Relaxed point defects in Li2Mg3Ge2Se8 (P21)

Each is one defect in a periodic cell, named by the atoms that it adds and removes. Nearby atoms may have rearranged, and its site needn't be the most stable one. Unless it was free, the lattice is the bulk crystal's, which may come from another functional.

Mg in place of one Se atom (Ge8Li8Mg13Se31, charge +2), relaxed in r2SCAN:
60
Lattice="8.0132 -6.6254 0.1839 8.0132 6.6254 0.1839 0.2768 0 14.4823" pbc="T T T"
Li 10.556 -0.314 1.227
Li 6.159 -0.105 1.336
Li 2.226 0.049 1.306
Se 6.053 -4.055 1.395
Se 5.969 2.465 1.428
Li 14.207 0.01 1.492
Se 10.186 -4.01 1.623
Se 10.286 2.275 1.625
Se 4.157 -0.978 2.498
Ge 4.137 -3.326 2.581
Mg 8.111 3.308 2.599
Ge 12.111 -3.245 2.734
Se 8.207 5.818 2.688
Se 12.36 -0.937 2.9
Se 8.165 -0.793 2.931
Mg 8.018 -3.482 2.968
Mg 10.554 0.483 4.03
Mg 3.934 -0.012 4.826
Se 12.149 2.337 4.929
Se 4.13 2.651 4.896
Se 8.108 2.316 5.027
Ge 7.817 6.194 5.069
Se 7.763 -4.592 5.224
Ge 7.818 -0.137 5.177
Mg 6.286 3.877 5.929
Se 1.906 -0.792 6.088
Se 9.798 -0.755 6.233
Mg 9.774 -3.423 6.263
Se 5.914 -0.884 6.259
Mg 10.204 3.33 6.295
Se 6.318 2.794 8.455
Se 6.325 -3.905 8.564
Mg 6.288 0.088 8.649
Se 10.091 -4.171 8.724
Se 10.13 2.411 8.729
Se 8.462 -0.833 9.633
Mg 14.362 0.347 9.574
Se 8.557 5.814 9.653
Ge 8.224 -3.184 9.829
Ge 8.292 3.472 9.775
Mg 4.166 -3.216 9.864
Se 4.164 -0.621 9.914
Mg 12.136 -3.263 10.029
Se 12.13 -0.658 10.072
Mg 0.42 -0.01 11.929
Se 8.226 -4.041 12.039
Mg 8.299 0.083 11.994
Se 8.2 2.663 11.984
Ge 4.331 0.058 12.179
Se 4.27 2.412 12.188
Ge 12.274 0.047 12.344
Se 12.26 2.399 12.385
Se 2.425 -0.768 13.342
Se 6.248 -0.731 13.316
Li 6.209 -3.281 13.414
Se 10.319 -0.802 13.364
Li 6.178 3.348 13.442
Li 10.258 -3.375 13.518
Se 14.205 -0.737 13.479
Li 10.267 3.266 13.555

Mg in place of one Se atom (Ge8Li8Mg13Se31, charge +4), relaxed in r2SCAN:
60
Lattice="8.0132 -6.6254 0.1839 8.0132 6.6254 0.1839 0.2768 0 14.4823" pbc="T T T"
Li 2.02 0.015 1.159
Li 13.964 0.211 1.19
Se 6.008 -3.942 1.349
Li 5.977 -0.051 1.259
Li 10.185 -0.116 1.407
Se 5.969 2.506 1.398
Se 10.238 2.438 1.513
Se 10.13 -4.063 1.601
Se 3.953 -0.896 2.425
Ge 4.056 -3.242 2.474
Ge 12.077 -3.27 2.643
Se 12.23 -0.938 2.611
Mg 8.1 3.276 2.599
Se 7.884 5.869 2.709
Mg 7.995 -3.24 2.797
Se 8.03 -0.671 2.822
Ge 0.673 0.229 4.389
Mg 11.481 0.278 4.617
Mg 4.045 -0.073 4.765
Se 3.948 2.585 4.802
Ge 8.076 0.022 5.033
Se 8.165 2.45 5.029
Se 12.259 2.662 4.951
Se 7.84 -4.346 5.139
Se 1.885 -0.637 6.138
Se 9.894 -0.658 6.342
Se 6.09 -0.472 6.279
Mg 6.009 2.259 6.304
Mg 10.195 3.384 6.332
Mg 9.858 -3.275 6.398
Se 6.353 -3.929 8.522
Se 10.116 -4.232 8.743
Se 10.151 2.426 8.704
Se 6.264 2.606 8.795
Mg 6.311 -0.04 8.941
Mg 14.302 0.303 9.558
Se 8.514 5.768 9.572
Se 8.539 -0.906 9.678
Ge 8.236 -3.241 9.842
Ge 8.33 3.434 9.833
Mg 4.196 -3.26 9.87
Se 4.084 -0.676 9.929
Se 12.063 -0.66 10.086
Mg 12.052 -3.243 10.162
Mg 0.431 -0.024 11.846
Se 8.23 -4.078 12.034
Mg 8.36 0.043 12.046
Se 8.285 2.632 12.026
Ge 4.293 0.049 12.189
Se 4.232 2.391 12.28
Ge 12.256 0.027 12.36
Se 12.301 2.37 12.373
Li 6.219 -3.244 13.338
Se 2.377 -0.813 13.289
Se 6.232 -0.729 13.287
Se 14.237 -0.792 13.377
Li 6.223 3.314 13.37
Li 10.217 -3.337 13.525
Se 10.339 -0.785 13.476
Li 10.319 3.28 13.487

Mg in place of one Se atom (Ge8Li8Mg13Se31, charge -2), loosely relaxed in r2SCAN:
60
Lattice="8.0132 -6.6254 0.1839 8.0132 6.6254 0.1839 0.2768 0 14.4823" pbc="T T T"
Li 8.302 0.983 0.729
Li 2.103 -0.021 1.248
Li 5.934 -0.195 1.301
Se 6.316 2.321 1.256
Se 6.035 -4.042 1.444
Se 10.276 2.498 1.546
Se 10.343 -4.16 1.579
Li 13.865 0.002 1.624
Mg 10.654 -0.299 1.935
Ge 4.132 -3.3 2.646
Se 4.009 -0.959 2.618
Mg 8.228 -3.348 2.692
Ge 12.294 -3.07 2.746
Se 7.982 5.854 2.688
Mg 8.097 3.272 2.785
Se 8.135 -0.731 2.874
Mg 12.07 -0.131 4.632
Se 4.179 2.585 4.933
Mg 4.125 0.064 4.977
Se 12.204 2.503 5.032
Se 7.939 -4.246 5.08
Ge 8.109 0.015 5.136
Ge 16.091 0.018 5.112
Se 7.919 2.384 5.178
Se 1.892 -0.765 6.062
Se 14.175 -0.861 6.171
Mg 10.047 -3.354 6.261
Se 6.216 -0.915 6.251
Se 10.045 -0.727 6.282
Mg 10.043 3.26 6.265
Se 6.502 -4.06 8.577
Se 6.537 2.491 8.603
Se 10.216 -4.263 8.703
Mg 6.457 -0.093 8.73
Mg 14.499 -0.073 8.656
Se 10.272 2.4 8.714
Mg 4.33 3.331 9.725
Se 8.588 -1.002 9.828
Se 4.223 -0.764 9.846
Se 12.419 -0.788 9.806
Se 8.528 5.633 9.773
Mg 4.341 -3.385 9.889
Ge 8.356 -3.371 9.885
Ge 8.378 3.272 9.873
Se 8.35 -4.151 12.106
Ge 4.224 0.048 12.089
Se 4.294 2.413 12.126
Se 8.398 2.474 12.117
Mg 8.309 -0.132 12.217
Mg 8.124 6.513 12.156
Ge 12.085 -0.176 12.268
Se 12.391 2.309 12.362
Se 6.059 -0.799 13.29
Se 2.308 -0.748 13.25
Li 6.262 -3.347 13.375
Li 6.314 3.269 13.404
Li 10.468 3.338 13.437
Li 10.318 -3.345 13.66
Se 14.132 -0.847 13.694
Se 9.575 -0.992 14.252

Mg in place of one Se atom (Ge8Li8Mg13Se31, charge +3, atomic moments summing to 0.6 μB), relaxed in r2SCAN:
60
Lattice="8.0132 -6.6254 0.1839 8.0132 6.6254 0.1839 0.2768 0 14.4823" pbc="T T T"
Li 1.921 -0.049 1.199
Se 6.001 -3.951 1.35
Li 5.944 -0.059 1.289
Li 14.057 0.17 1.293
Li 10.122 -0.113 1.396
Se 5.946 2.48 1.416
Se 10.207 2.436 1.521
Se 10.083 -4.087 1.616
Se 3.925 -0.914 2.448
Ge 4.046 -3.255 2.472
Se 12.163 -0.957 2.55
Ge 12.043 -3.291 2.645
Mg 8.077 3.374 2.584
Se 7.801 5.872 2.735
Se 8.003 -0.689 2.81
Mg 7.949 -3.261 2.887
Ge 1.093 0.413 4.129
Mg 11.52 0.246 4.6
Mg 3.977 -0.1 4.823
Se 3.943 2.6 4.815
Se 12.25 2.636 4.94
Ge 8.092 0.036 5.01
Se 8.189 2.454 5.002
Se 7.815 -4.382 5.163
Se 1.877 -0.658 6.16
Se 9.907 -0.665 6.317
Se 6.105 -0.453 6.261
Mg 6.032 2.269 6.262
Mg 10.203 3.449 6.317
Mg 9.781 -3.289 6.35
Se 6.357 -3.919 8.538
Se 10.111 -4.211 8.734
Se 10.148 2.42 8.697
Se 6.276 2.614 8.774
Mg 6.325 -0.038 8.897
Mg 14.33 0.293 9.503
Se 8.534 5.772 9.606
Se 8.541 -0.899 9.688
Ge 8.34 3.434 9.835
Mg 4.188 -3.261 9.861
Ge 8.244 -3.239 9.856
Se 4.107 -0.671 9.924
Mg 12.06 -3.251 10.145
Se 12.098 -0.664 10.088
Mg 0.415 -0.025 11.873
Se 8.277 2.636 12.034
Se 8.237 -4.073 12.053
Mg 8.353 0.049 12.052
Ge 4.303 0.044 12.186
Se 4.24 2.391 12.269
Ge 12.273 0.031 12.365
Se 12.292 2.375 12.37
Se 2.389 -0.809 13.289
Se 6.234 -0.733 13.301
Li 6.212 -3.256 13.358
Se 14.232 -0.778 13.42
Li 6.211 3.319 13.41
Se 10.343 -0.794 13.456
Li 10.32 3.278 13.519
Li 10.23 -3.352 13.554

Mg in place of one Se atom (Ge8Li8Mg13Se31, charge -1, atomic moments summing to 0.4 μB), loosely relaxed in r2SCAN:
60
Lattice="8.0132 -6.6254 0.1839 8.0132 6.6254 0.1839 0.2768 0 14.4823" pbc="T T T"
Li 8.144 1.027 0.621
Li 2.094 -0.056 1.221
Se 6.006 -4.05 1.432
Li 5.852 -0.153 1.353
Se 6.135 2.424 1.402
Li 14.026 0.019 1.511
Se 10.289 -4.187 1.556
Se 10.243 2.435 1.563
Mg 10.566 -0.274 1.859
Ge 4.108 -3.324 2.637
Se 3.962 -0.992 2.618
Mg 8.182 -3.353 2.7
Ge 12.135 -3.037 2.722
Se 8.01 5.841 2.706
Se 8.127 -0.713 2.843
Mg 8.071 3.268 2.843
Mg 12.145 -0.097 4.824
Se 4.197 2.588 4.827
Ge 8.116 -6.612 4.942
Mg 4.152 0.046 4.959
Se 12.203 2.502 5.03
Se 7.943 -4.257 5.087
Ge 8.114 0.013 5.125
Se 7.932 2.375 5.221
Se 1.931 -0.751 6.078
Se 6.23 -0.927 6.236
Se 14.231 -0.905 6.199
Se 10.059 -0.776 6.232
Mg 10.07 -3.404 6.257
Mg 10.05 3.266 6.317
Se 6.504 -4.067 8.568
Se 6.536 2.487 8.621
Se 10.237 -4.29 8.702
Mg 6.467 -0.097 8.726
Mg 14.515 -0.074 8.696
Se 10.272 2.378 8.745
Mg 4.333 3.33 9.744
Se 8.618 -1.01 9.778
Se 12.417 -0.789 9.802
Se 8.561 5.628 9.768
Mg 4.353 -3.391 9.903
Ge 8.366 -3.375 9.858
Se 4.257 -0.77 9.881
Ge 8.376 3.275 9.886
Se 8.356 -4.139 12.086
Ge 4.248 0.06 12.113
Se 4.294 2.422 12.146
Se 8.403 2.461 12.131
Mg 8.155 6.523 12.145
Mg 8.331 -0.138 12.151
Ge 12.105 -0.161 12.257
Se 12.423 2.315 12.379
Se 2.329 -0.763 13.25
Se 6.11 -0.731 13.337
Li 6.289 -3.293 13.359
Li 6.301 3.264 13.422
Li 10.484 3.329 13.419
Li 10.299 -3.336 13.625
Se 14.156 -0.861 13.669
Se 9.582 -0.96 14.221

Mg in place of one Ge atom (Ge7Li8Mg13Se32, charge -1, atomic moments summing to 0.6 μB), relaxed in r2SCAN:
60
Lattice="8.0132 -6.6254 0.1839 8.0132 6.6254 0.1839 0.2768 0 14.4823" pbc="T T T"
Li 1.908 -0.014 1.267
Se 6.057 2.462 1.25
Se 9.877 -4.18 1.358
Se 5.868 -3.944 1.412
Li 6.014 -0.026 1.36
Li 10.203 0.09 1.405
Li 13.869 0.192 1.44
Se 10.065 2.622 1.524
Se 3.936 -0.858 2.534
Mg 3.922 3.048 2.534
Se 12.078 -1.005 2.679
Ge 11.938 3.417 2.727
Mg 8.003 -3.373 2.768
Se 8.133 -0.77 2.777
Mg 7.87 3.231 2.764
Se 7.769 5.841 2.802
Mg 4.035 -0.002 4.955
Ge 8.045 -0.012 5.017
Mg 12.072 0.008 4.978
Se 4.09 2.483 5.001
Se 12.072 2.608 4.963
Se 7.796 -4.258 5.166
Ge 15.973 0.018 5.215
Se 7.788 2.332 5.155
Se 6.182 -0.995 6.145
Se 1.804 -0.8 6.073
Mg 9.982 -3.4 6.237
Se 9.929 -0.754 6.249
Mg 9.905 3.242 6.213
Se 14.094 -0.883 6.37
Se 6.405 -4.043 8.603
Mg 6.388 -0.027 8.563
Se 6.425 2.585 8.56
Se 10.133 -4.228 8.722
Se 10.173 2.411 8.688
Mg 14.377 -0.018 8.799
Se 8.496 -0.937 9.694
Se 8.49 5.686 9.697
Mg 4.233 -3.319 9.81
Mg 4.235 3.262 9.79
Ge 8.288 3.327 9.83
Ge 8.279 -3.292 9.86
Se 4.238 -0.724 9.864
Se 12.236 -0.754 10.066
Mg 0.361 0.003 11.881
Se 8.323 -4.044 12.098
Ge 4.351 0.019 12.124
Mg 8.352 -0.008 12.061
Se 8.323 2.569 12.063
Se 4.315 2.372 12.161
Ge 12.364 0.015 12.304
Se 12.326 2.371 12.351
Se 2.42 -0.811 13.224
Se 6.23 -0.791 13.318
Li 6.25 -3.323 13.403
Se 10.429 -0.763 13.438
Li 6.275 3.291 13.407
Li 10.334 -3.334 13.536
Se 14.25 -0.76 13.518
Li 10.332 3.279 13.512

Ge in place of one Se atom (Ge9Li8Mg12Se31, charge -2), loosely relaxed in r2SCAN:
60
Lattice="8.0132 -6.6254 0.1839 8.0132 6.6254 0.1839 0.2768 0 14.4823" pbc="T T T"
Li 2.141 -0.016 1.205
Se 5.732 -4.167 1.424
Se 10.001 -4.13 1.416
Li 5.984 -0.063 1.381
Li 9.911 0.009 1.43
Se 5.879 2.521 1.441
Li 13.985 -0.05 1.559
Se 9.866 2.571 1.591
Se 3.976 -1.008 2.497
Se 11.919 -0.956 2.514
Ge 11.874 -3.3 2.604
Se 7.945 -0.857 2.634
Se 8.074 6.049 2.601
Mg 7.862 -3.353 2.752
Ge 11.827 3.267 2.762
Mg 7.788 3.543 2.946
Se 3.925 2.583 4.653
Mg 4.162 0 4.829
Ge 8.12 0.304 4.907
Mg 11.998 -0.298 4.979
Se 11.763 2.417 4.962
Se 7.699 -4.202 5.124
Ge 16.013 0.049 5.151
Se 7.321 3.332 5.443
Se 2.005 -0.52 6.042
Se 6.189 -0.812 6.114
Mg 9.827 -3.353 6.198
Ge 14.208 -1.113 6.233
Mg 9.744 3.559 6.24
Se 9.903 -0.837 6.28
Mg 6.471 -0.071 8.514
Se 6.503 -4.192 8.626
Se 10.198 2.413 8.642
Se 10.217 -4.258 8.714
Mg 14.562 -0.246 8.721
Se 6.485 2.524 8.741
Se 8.544 -0.996 9.718
Mg 4.267 3.273 9.833
Se 8.645 5.626 9.787
Ge 8.342 -3.356 9.859
Se 4.347 -0.804 9.869
Mg 12.321 3.21 9.949
Ge 8.39 3.28 9.922
Se 12.361 -0.766 10.075
Mg 0.399 -0.037 11.933
Se 8.363 -4.086 12.127
Mg 8.4 -0.077 12.075
Ge 4.42 -0.047 12.11
Se 4.368 2.315 12.187
Se 8.413 2.502 12.16
Ge 12.422 -0.027 12.318
Se 12.36 2.336 12.345
Se 2.492 -0.84 13.246
Se 6.281 -0.809 13.367
Se 10.477 -0.806 13.438
Li 6.307 3.249 13.449
Li 6.256 -3.362 13.46
Li 10.389 -3.346 13.495
Se 14.301 -0.81 13.551
Li 10.403 3.235 13.606

Ge in place of one Se atom (Ge9Li8Mg12Se31, charge -1, atomic moments summing to 0.4 μB), loosely relaxed in r2SCAN:
60
Lattice="8.0132 -6.6254 0.1839 8.0132 6.6254 0.1839 0.2768 0 14.4823" pbc="T T T"
Li 2.188 0.018 1.169
Se 5.775 -4.147 1.424
Li 6.013 -0.067 1.381
Se 10.049 -4.091 1.461
Li 10.003 -0.015 1.477
Li 14.004 -0.03 1.491
Se 5.898 2.52 1.459
Se 9.927 2.545 1.594
Se 3.995 -0.991 2.5
Se 8.106 6.037 2.537
Se 12.026 -0.941 2.631
Mg 7.889 -3.311 2.748
Ge 11.923 -3.295 2.664
Se 7.991 -0.817 2.668
Ge 11.87 3.286 2.75
Mg 7.85 3.523 2.892
Se 3.955 2.592 4.717
Mg 4.174 0.007 4.835
Ge 8.081 -6.563 4.855
Ge 8.099 0.296 4.948
Mg 11.867 -0.156 5.032
Se 11.839 2.476 4.987
Se 7.709 -4.221 5.103
Se 7.372 3.247 5.398
Se 1.987 -0.522 6.023
Se 6.183 -0.851 6.116
Mg 9.827 -3.367 6.219
Ge 14.362 -1.218 6.18
Mg 9.784 3.548 6.243
Se 9.882 -0.844 6.351
Mg 6.422 -0.079 8.52
Se 6.45 -4.177 8.604
Se 10.17 2.421 8.631
Se 10.177 -4.285 8.711
Se 6.431 2.53 8.698
Mg 14.399 -0.17 8.847
Se 8.49 -1.013 9.723
Se 8.552 5.631 9.71
Mg 4.225 3.233 9.846
Ge 8.312 -3.369 9.857
Se 4.294 -0.79 9.868
Ge 8.337 3.275 9.886
Mg 12.277 3.232 9.959
Se 12.228 -0.79 10.081
Mg 0.404 -0.051 11.892
Se 8.355 -4.102 12.115
Ge 4.408 -0.054 12.116
Mg 8.392 -0.079 12.08
Se 8.401 2.507 12.123
Se 4.362 2.305 12.202
Ge 12.395 -0.034 12.327
Se 12.364 2.325 12.34
Se 2.472 -0.849 13.236
Li 6.261 -3.362 13.445
Se 6.273 -0.812 13.367
Li 6.307 3.231 13.447
Li 10.386 -3.346 13.506
Se 10.465 -0.799 13.471
Se 14.295 -0.829 13.509
Li 10.402 3.222 13.589

Ge in place of one Li atom (Ge9Li7Mg12Se32, charge +3), loosely relaxed in r2SCAN:
60
Lattice="8.0132 -6.6254 0.1839 8.0132 6.6254 0.1839 0.2768 0 14.4823" pbc="T T T"
Li 2.123 0.035 1.136
Li 5.976 -0.031 1.284
Se 5.826 -4.215 1.441
Li 9.948 0.049 1.384
Se 5.868 2.542 1.359
Se 10.055 -4.038 1.452
Se 9.996 2.554 1.487
Ge 13.944 -0.016 1.578
Se 3.986 -1.012 2.449
Ge 3.942 3.22 2.488
Se 11.979 -0.861 2.647
Se 7.891 5.925 2.642
Se 7.967 -0.762 2.739
Mg 8.017 -3.313 2.839
Mg 7.882 3.206 2.805
Ge 11.778 3.297 2.807
Se 4.028 2.602 4.74
Mg 4.077 -0.029 4.823
Ge 7.959 0.003 4.997
Se 12.021 2.619 5.027
Se 7.69 -4.199 5.178
Mg 12.025 0.052 5.151
Se 7.722 2.353 5.157
Ge 15.904 0.102 5.274
Se 1.799 -0.757 5.909
Se 6.111 -0.941 6.145
Se 9.85 -0.758 6.202
Mg 9.88 -3.355 6.279
Se 14.093 -0.937 6.345
Mg 9.809 3.243 6.319
Se 6.419 -4.046 8.583
Mg 6.427 -0.031 8.614
Se 6.44 2.582 8.561
Se 10.175 -4.276 8.678
Se 10.185 2.365 8.719
Mg 14.431 0 8.859
Se 8.59 -0.957 9.641
Se 8.554 5.662 9.677
Mg 4.254 -3.331 9.813
Ge 8.312 -3.298 9.808
Mg 4.258 3.161 9.827
Ge 8.299 3.31 9.84
Se 4.279 -0.737 9.903
Se 12.389 -0.836 10.252
Mg 0.572 0.033 11.823
Mg 8.376 -0.014 11.995
Se 8.364 -4.062 12.058
Ge 4.433 -0.018 12.146
Se 8.34 2.565 12.083
Se 4.362 2.33 12.207
Ge 12.267 0.077 12.389
Se 12.344 2.393 12.408
Li 6.333 -3.323 13.305
Se 2.49 -0.809 13.269
Li 10.371 -3.324 13.413
Se 6.321 -0.806 13.355
Li 6.298 3.255 13.378
Se 10.397 -0.778 13.496
Li 10.32 3.314 13.462
Se 14.32 -0.716 13.735

Ge in place of one Li atom (Ge9Li7Mg12Se32, charge +1), relaxed in r2SCAN:
60
Lattice="8.0132 -6.6254 0.1839 8.0132 6.6254 0.1839 0.2768 0 14.4823" pbc="T T T"
Li 2.18 -0.012 1.258
Li 6.117 0.043 1.294
Li 10.097 0.008 1.349
Se 5.957 -4.265 1.444
Ge 14.269 -0.249 1.44
Se 6.033 2.659 1.382
Se 10.179 -4.056 1.498
Se 10.125 2.544 1.512
Se 4.149 -1.002 2.445
Ge 4.058 3.313 2.511
Se 12.114 -0.867 2.649
Se 8.112 -0.803 2.776
Ge 11.995 3.278 2.75
Mg 8.074 -3.402 2.875
Mg 8.072 3.32 2.875
Se 8.215 5.919 3.032
Mg 4.18 -0.049 4.818
Se 4.159 2.592 4.75
Ge 8.131 0.011 5.016
Se 12.165 2.605 5.001
Mg 12.247 0.026 5.102
Ge 0.192 0.062 5.091
Se 7.877 2.359 5.195
Se 7.891 -4.222 5.277
Se 6.248 -0.936 6.125
Se 2.111 -0.712 6.245
Se 10.037 -0.701 6.249
Mg 10.035 -3.288 6.292
Mg 9.987 3.305 6.3
Se 14.279 -0.938 6.406
Se 6.292 -4.058 8.581
Mg 6.273 -0.027 8.592
Se 6.308 2.574 8.566
Se 10.075 -4.255 8.706
Se 10.074 2.372 8.717
Mg 14.26 -0.029 8.856
Se 8.395 -0.957 9.646
Se 8.39 5.665 9.682
Ge 8.181 -3.304 9.804
Mg 4.141 3.26 9.821
Ge 8.182 3.314 9.822
Se 12.013 -0.755 9.917
Se 4.099 -0.71 9.877
Mg 12.143 3.329 9.982
Se 8.238 -4.074 12.049
Mg 8.163 -0.038 12.003
Mg 8.238 6.606 12.029
Ge 4.221 -0.001 12.138
Ge 12.087 0.034 12.14
Se 8.22 2.543 12.06
Se 4.23 2.35 12.192
Se 12.18 2.372 12.322
Li 6.163 -3.418 13.339
Se 2.264 -0.754 13.279
Se 6.098 -0.838 13.334
Se 13.976 -0.78 13.326
Li 6.182 3.302 13.333
Se 10.231 -0.764 13.383
Li 10.248 -3.31 13.453
Li 10.221 3.325 13.476

Ge in place of one Li atom (Ge9Li7Mg12Se32, charge +2, atomic moments summing to 0.7 μB), relaxed in r2SCAN:
60
Lattice="8.0132 -6.6254 0.1839 8.0132 6.6254 0.1839 0.2768 0 14.4823" pbc="T T T"
Li 2.158 0.021 1.178
Li 6.025 0.013 1.302
Se 5.88 -4.202 1.447
Li 10.014 0.033 1.373
Se 5.936 2.607 1.379
Se 10.107 -4.045 1.482
Ge 14.081 -0.104 1.52
Se 10.056 2.552 1.504
Se 4.045 -0.992 2.465
Ge 12.001 -3.349 2.696
Se 12.014 -0.869 2.662
Se 8.023 -0.765 2.761
Mg 7.968 3.246 2.847
Ge 11.881 3.299 2.781
Se 8.079 5.9 2.84
Mg 8.033 -3.335 2.852
Mg 4.122 -0.028 4.837
Se 4.089 2.602 4.758
Ge 8.036 0.007 5.017
Se 12.086 2.616 5.016
Mg 12.114 0.042 5.129
Ge 8.035 -6.551 5.157
Se 7.783 -4.218 5.213
Se 7.792 2.355 5.19
Se 6.172 -0.941 6.144
Se 1.935 -0.73 6.08
Se 9.932 -0.737 6.235
Mg 9.945 -3.331 6.283
Mg 9.897 3.274 6.312
Se 14.174 -0.94 6.358
Se 6.362 -4.056 8.584
Mg 6.358 -0.033 8.61
Se 6.375 2.571 8.567
Se 10.127 -4.269 8.695
Se 10.132 2.366 8.723
Mg 14.353 -0.02 8.839
Se 8.502 -0.961 9.645
Se 8.475 5.656 9.672
Ge 8.251 -3.303 9.81
Mg 4.201 3.219 9.818
Ge 8.24 3.306 9.832
Se 4.201 -0.737 9.888
Mg 12.212 3.296 9.997
Se 12.196 -0.784 10.068
Mg 0.419 0.01 11.822
Mg 8.306 -0.033 12.004
Se 8.3 -4.066 12.059
Ge 4.339 -0.009 12.134
Se 8.289 2.546 12.072
Se 4.288 2.341 12.191
Ge 12.223 0.048 12.263
Se 12.281 2.377 12.375
Li 6.251 -3.332 13.322
Se 2.392 -0.791 13.262
Se 6.225 -0.798 13.346
Li 10.306 -3.319 13.433
Se 10.357 -0.776 13.44
Li 6.24 3.239 13.358
Se 14.191 -0.788 13.455
Li 10.277 3.308 13.463

Ge in place of one Mg atom (Ge9Li8Mg11Se32, charge +2), relaxed in r2SCAN:
60
Lattice="8.0132 -6.6254 0.1839 8.0132 6.6254 0.1839 0.2768 0 14.4823" pbc="T T T"
Li 2.046 -0.054 1.258
Li 5.907 -0.04 1.293
Se 5.869 -4.104 1.426
Li 10.023 0.04 1.4
Se 10.028 -4.112 1.543
Li 13.951 -0.026 1.509
Se 5.836 2.523 1.536
Se 10.042 2.575 1.522
Se 3.969 -0.953 2.526
Ge 11.885 -3.24 2.678
Se 11.933 -0.91 2.678
Se 7.953 -0.746 2.739
Ge 11.942 3.316 2.724
Mg 7.903 -3.304 2.772
Mg 7.955 3.317 2.848
Se 7.969 5.921 2.829
Mg 4.023 -0.093 4.889
Se 3.993 2.637 4.889
Ge 7.911 -0.033 4.961
Mg 12.124 -0.026 5.03
Se 12.108 2.555 4.987
Se 7.83 2.308 5.205
Se 7.891 -4.174 5.266
Ge 16.07 -0.035 5.257
Ge 9.953 -3.326 6.169
Se 6.107 -0.948 6.173
Se 9.869 -0.898 6.243
Se 1.886 -0.739 6.161
Mg 9.965 3.27 6.292
Se 14.168 -0.867 6.377
Se 10.159 -4.164 8.443
Se 6.354 -4.045 8.515
Se 6.436 2.589 8.535
Mg 6.333 -0.001 8.636
Se 10.179 2.358 8.699
Mg 14.371 -0.028 8.874
Se 8.503 -0.928 9.624
Ge 8.191 -3.248 9.739
Se 8.512 5.659 9.667
Mg 4.331 3.325 9.802
Ge 8.297 3.31 9.83
Se 4.189 -0.733 9.873
Mg 12.229 3.286 10.03
Se 12.205 -0.73 10.084
Se 8.436 -4.111 11.902
Mg 0.36 -0.085 11.853
Mg 8.383 -0.03 12.032
Ge 4.353 0.004 12.125
Se 4.332 2.36 12.142
Se 8.345 2.549 12.06
Ge 12.367 0.003 12.347
Se 12.377 2.354 12.385
Se 2.419 -0.766 13.269
Se 6.255 -0.787 13.313
Li 6.351 -3.352 13.355
Li 6.265 3.273 13.414
Li 10.369 -3.326 13.481
Se 10.417 -0.785 13.453
Se 14.266 -0.794 13.533
Li 10.371 3.305 13.486
